Relaxed crystal structures

Ag2TeCl6 (R-3), relaxed in r2SCAN+rVV10:
{"group": "R-3", "cell": {"a": 6.751, "c": 17.064}, "sites": [["Ag", "6c", 0, 0, 0.3057], ["Te", "3a", 0, 0, 0], ["Cl", "18f", 0.0292, 0.3275, 0.0847]]}

Au2TeCl6 (C2/m), relaxed in r2SCAN+rVV10:
{"group": "C2/m", "cell": {"a": 7.082, "b": 12.645, "c": 6.209, "beta": 105.55}, "sites": [["Te", "2a", 0, 0, 0], ["Au", "4g", 0, 0.3714, 0], ["Cl", "4i", 0.2749, 0, 0.3443], ["Cl", "8j", 0.8258, 0.141, 0.1916]]}

In5RhTe3O18 (C2), relaxed in r2SCAN+rVV10:
{"group": "C2", "cell": {"a": 15.359, "b": 8.818, "c": 4.787, "beta": 89.58}, "sites": [["Rh", "2b", 0, 0.3077, 0.5], ["In", "4c", 0.1444, 0.8544, 0.4993], ["In", "2a", 0, 0.6321, 0], ["In", "4c", 0.3153, 0.6854, -0.0031], ["Te", "2a", 0, 0.009, 0], ["Te", "4c", 0.3342, 0.9968, 0.5092], ["O", "4c", 0.9413, 0.1527, 0.7618], ["O", "4c", 0.1067, 0.0167, 0.794], ["O", "4c", 0.9599, 0.8415, 0.7752], ["O", "4c", 0.2976, 0.1642, 0.738], ["O", "4c", 0.9389, 0.4678, 0.7329], ["O", "4c", 0.2682, 0.8569, 0.735], ["O", "4c", 0.8848, 0.3332, 0.2926], ["O", "4c", 0.2321, 0.0051, 0.2809], ["O", "4c", 0.3909, 0.1488, 0.2829]]}

Au2TeBr6 (R-3), relaxed in r2SCAN+rVV10:
{"group": "R-3", "cell": {"a": 6.948, "c": 18.68}, "sites": [["Au", "6c", 0, 0, 0.2527], ["Te", "3a", 0, 0, 0], ["Br", "18f", 0.0377, 0.3401, 0.0847]]}

Na3AuTe2Br12 (P-1), relaxed in r2SCAN+rVV10:
{"group": "P-1", "cell": {"a": 14.361, "b": 14.264, "c": 7.444, "alpha": 90.43, "beta": 61.47, "gamma": 120.01}, "sites": [["Au", "2i", 0.9941, 0.0561, 0.2372], ["Na", "2i", 0.5809, 0.175, 0.0115], ["Na", "2i", 0.0701, 0.6565, 0.0335], ["Na", "2i", 0.5554, 0.6468, 0.073], ["Te", "2i", 0.746, 0.0056, 0.0043], ["Te", "2i", 0.7568, 0.5103, -0.0029], ["Br", "2i", 0.6722, 0.12, 0.2528], ["Br", "2i", 0.1873, 0.134, 0.2395], ["Br", "2i", 0.6817, 0.6212, 0.2582], ["Br", "2i", 0.1701, 0.6143, 0.2591], ["Br", "2i", 0.5015, 0.8087, 0.2681], ["Br", "2i", 0.0153, 0.8137, 0.2415], ["Br", "2i", 0.5066, 0.3141, 0.2372], ["Br", "2i", 0.0053, 0.3024, 0.2466], ["Br", "2i", 0.7847, 0.9326, 0.296], ["Br", "2i", 0.322, 0.9519, 0.2478], ["Br", "2i", 0.8148, 0.4486, 0.2573], ["Br", "2i", 0.3061, 0.4349, 0.259]]}

PdSn4Te4 (P-43m), relaxed in r2SCAN+rVV10:
{"group": "P-43m", "cell": {"a": 6.468}, "sites": [["Pd", "1a", 0, 0, 0], ["Sn", "4e", 0.2513, 0.2513, 0.2513], ["Te", "4e", 0.7486, 0.7486, 0.7486]]}

PdSn4Te4 (R3m), relaxed in r2SCAN+rVV10:
{"group": "R3m", "cell": {"a": 10.636, "c": 8.519}, "sites": [["Pd", "3a", 0, 0, 0.973], ["Sn", "3a", 0, 0, 0.2914], ["Sn", "9b", 0.1592, 0.3184, 0.9605], ["Te", "3a", 0, 0, 0.6369], ["Te", "9b", 0.837, 0.674, -0.0511]]}

Na8Au2Te5Cl30 (P-1), relaxed in r2SCAN+rVV10:
{"group": "P-1", "cell": {"a": 11.927, "b": 18.067, "c": 7.079, "alpha": 100.72, "beta": 56.2, "gamma": 109.18}, "sites": [["Au", "2i", 0.6136, 0.7488, 0.2621], ["Na", "2i", 0.3173, 0.0076, 0.0287], ["Na", "2i", 0.1177, 0.6024, 0.0308], ["Na", "2i", 0.5212, 0.3946, 0.0142], ["Na", "2i", 0.9207, 0.1947, 0.0546], ["Te", "1a", 0, 0, 0], ["Te", "2i", 0.3967, 0.8048, -0.0027], ["Te", "2i", 0.7974, 0.5978, -0.0076], ["Cl", "2i", 0.9902, 0.121, 0.2541], ["Cl", "2i", 0.3874, 0.9273, 0.2386], ["Cl", "2i", 0.7987, 0.7331, 0.258], ["Cl", "2i", 0.1843, 0.5206, 0.2488], ["Cl", "2i", 0.5964, 0.3264, 0.2286], ["Cl", "2i", 0.733, 0.9435, 0.2528], ["Cl", "2i", 0.1237, 0.7475, 0.2334], ["Cl", "2i", 0.5303, 0.5366, 0.2405], ["Cl", "2i", 0.9384, 0.3463, 0.2536], ["Cl", "2i", 0.345, 0.1513, 0.2353], ["Cl", "2i", 0.0381, 0.932, 0.2407], ["Cl", "2i", 0.4035, 0.7313, 0.2963], ["Cl", "2i", 0.835, 0.53, 0.2387], ["Cl", "2i", 0.2309, 0.342, 0.261], ["Cl", "2i", 0.6251, 0.1314, 0.2559]]}

Na8Au2Te5Cl30 (P-1), relaxed in r2SCAN+rVV10:
{"group": "P-1", "cell": {"a": 11.934, "b": 18.206, "c": 6.956, "alpha": 98.41, "beta": 56.48, "gamma": 107.46}, "sites": [["Au", "2i", 0.7169, 0.7933, 0.0299], ["Na", "2i", 0.3327, 0.0047, -0.0116], ["Na", "2i", 0.1225, 0.6012, 0.0072], ["Na", "2i", 0.5259, 0.3952, 0.0211], ["Na", "2i", 0.9233, 0.196, 0.0633], ["Te", "1a", 0, 0, 0], ["Te", "2i", 0.3866, 0.7967, 0.0042], ["Te", "2i", 0.7942, 0.5954, -0.018], ["Cl", "2i", 0.9788, 0.1128, 0.2728], ["Cl", "2i", 0.3763, 0.9177, 0.2385], ["Cl", "2i", 0.7733, 0.7307, 0.223], ["Cl", "2i", 0.1825, 0.5231, 0.2475], ["Cl", "2i", 0.5948, 0.324, 0.2493], ["Cl", "2i", 0.7366, 0.9459, 0.2783], ["Cl", "2i", 0.127, 0.7455, 0.2255], ["Cl", "2i", 0.5304, 0.5376, 0.2384], ["Cl", "2i", 0.9441, 0.3439, 0.2611], ["Cl", "2i", 0.3304, 0.1538, 0.1984], ["Cl", "2i", 0.0485, 0.9294, 0.2275], ["Cl", "2i", 0.3844, 0.723, 0.2827], ["Cl", "2i", 0.838, 0.5317, 0.237], ["Cl", "2i", 0.2361, 0.3534, 0.2943], ["Cl", "2i", 0.6314, 0.1319, 0.2679]]}

Ag8Au2Te5Br30 (P-1), relaxed in r2SCAN:
{"group": "P-1", "cell": {"a": 12.362, "b": 18.803, "c": 7.636, "alpha": 99.4, "beta": 59.59, "gamma": 109.15}, "sites": [["Au", "2i", 0.5881, 0.7323, 0.2591], ["Ag", "2i", 0.3154, 0.0076, 0.0277], ["Ag", "2i", 0.1244, 0.6034, 0.0073], ["Ag", "2i", 0.518, 0.3856, -0.0153], ["Ag", "2i", 0.934, 0.1969, 0.0362], ["Te", "1a", 0, 0, 0], ["Te", "2i", 0.3943, 0.8053, -0.0136], ["Te", "2i", 0.797, 0.5928, -0.0177], ["Br", "2i", 0.9924, 0.1254, 0.2403], ["Br", "2i", 0.3821, 0.9294, 0.225], ["Br", "2i", 0.7825, 0.7245, 0.2502], ["Br", "2i", 0.1873, 0.528, 0.2481], ["Br", "2i", 0.5949, 0.3287, 0.2245], ["Br", "2i", 0.7346, 0.9426, 0.2374], ["Br", "2i", 0.1199, 0.7427, 0.2116], ["Br", "2i", 0.5351, 0.5264, 0.2258], ["Br", "2i", 0.9424, 0.3405, 0.252], ["Br", "2i", 0.3478, 0.1474, 0.2235], ["Br", "2i", 0.0406, 0.9336, 0.2469], ["Br", "2i", 0.3778, 0.7292, 0.3107], ["Br", "2i", 0.8491, 0.5308, 0.2278], ["Br", "2i", 0.2478, 0.3436, 0.2544], ["Br", "2i", 0.6368, 0.1318, 0.2591]]}

Na8Au2Te5Br2Cl28 (P-1), relaxed in r2SCAN+rVV10:
{"group": "P-1", "cell": {"a": 11.861, "b": 18.248, "c": 7.131, "alpha": 100.7, "beta": 55.87, "gamma": 109.04}, "sites": [["Au", "2i", 0.3394, 0.0141, 0.2469], ["Na", "2i", 0.7115, 0.804, 0.085], ["Na", "2i", 0.1231, 0.5955, 0.0204], ["Na", "2i", 0.5274, 0.4028, 0.0161], ["Na", "2i", 0.9349, 0.1951, -0.0063], ["Te", "1a", 0, 0, 0], ["Te", "2i", 0.3875, 0.7921, 0.0128], ["Te", "2i", 0.7981, 0.6018, 0.0113], ["Br", "2i", 0.3155, 0.1416, 0.2553], ["Cl", "2i", 0.9993, 0.1282, 0.225], ["Cl", "2i", 0.3667, 0.9041, 0.3096], ["Cl", "2i", 0.7802, 0.7202, 0.2731], ["Cl", "2i", 0.1834, 0.5188, 0.2438], ["Cl", "2i", 0.5909, 0.3271, 0.2399], ["Cl", "2i", 0.7297, 0.9516, 0.2435], ["Cl", "2i", 0.1254, 0.7352, 0.2561], ["Cl", "2i", 0.5287, 0.5415, 0.2525], ["Cl", "2i", 0.9348, 0.3391, 0.2307], ["Cl", "2i", 0.0262, 0.9366, 0.2589], ["Cl", "2i", 0.4274, 0.726, 0.257], ["Cl", "2i", 0.834, 0.5345, 0.2539], ["Cl", "2i", 0.2382, 0.329, 0.2228], ["Cl", "2i", 0.6451, 0.1406, 0.2176]]}

Na8Au2Te5Cl30 (P-1), relaxed in r2SCAN:
{"group": "P-1", "cell": {"a": 12.053, "b": 18.353, "c": 7.345, "alpha": 99.69, "beta": 56.83, "gamma": 109.1}, "sites": [["Au", "2i", 0.6007, 0.8319, 0.2559], ["Na", "2i", 0.329, 0.0069, 0.0307], ["Na", "2i", 0.1116, 0.5954, 0.0404], ["Na", "2i", 0.5188, 0.4013, 0.0312], ["Na", "2i", 0.9605, 0.2051, -0.0269], ["Te", "1a", 0, 0, 0], ["Te", "2i", 0.3896, 0.7994, 0.009], ["Te", "2i", 0.7911, 0.5991, 0.0121], ["Cl", "2i", 0.0028, 0.123, 0.209], ["Cl", "2i", 0.3852, 0.926, 0.2383], ["Cl", "2i", 0.7669, 0.7131, 0.2639], ["Cl", "2i", 0.197, 0.5241, 0.2276], ["Cl", "2i", 0.5997, 0.3178, 0.2201], ["Cl", "2i", 0.7277, 0.9531, 0.2794], ["Cl", "2i", 0.1279, 0.7413, 0.251], ["Cl", "2i", 0.5292, 0.5403, 0.2431], ["Cl", "2i", 0.9439, 0.3387, 0.2127], ["Cl", "2i", 0.355, 0.1442, 0.2481], ["Cl", "2i", 0.0435, 0.9399, 0.2369], ["Cl", "2i", 0.4342, 0.7246, 0.2614], ["Cl", "2i", 0.8304, 0.528, 0.2444], ["Cl", "2i", 0.2375, 0.3359, 0.2264], ["Cl", "2i", 0.6555, 0.1396, 0.2082]]}
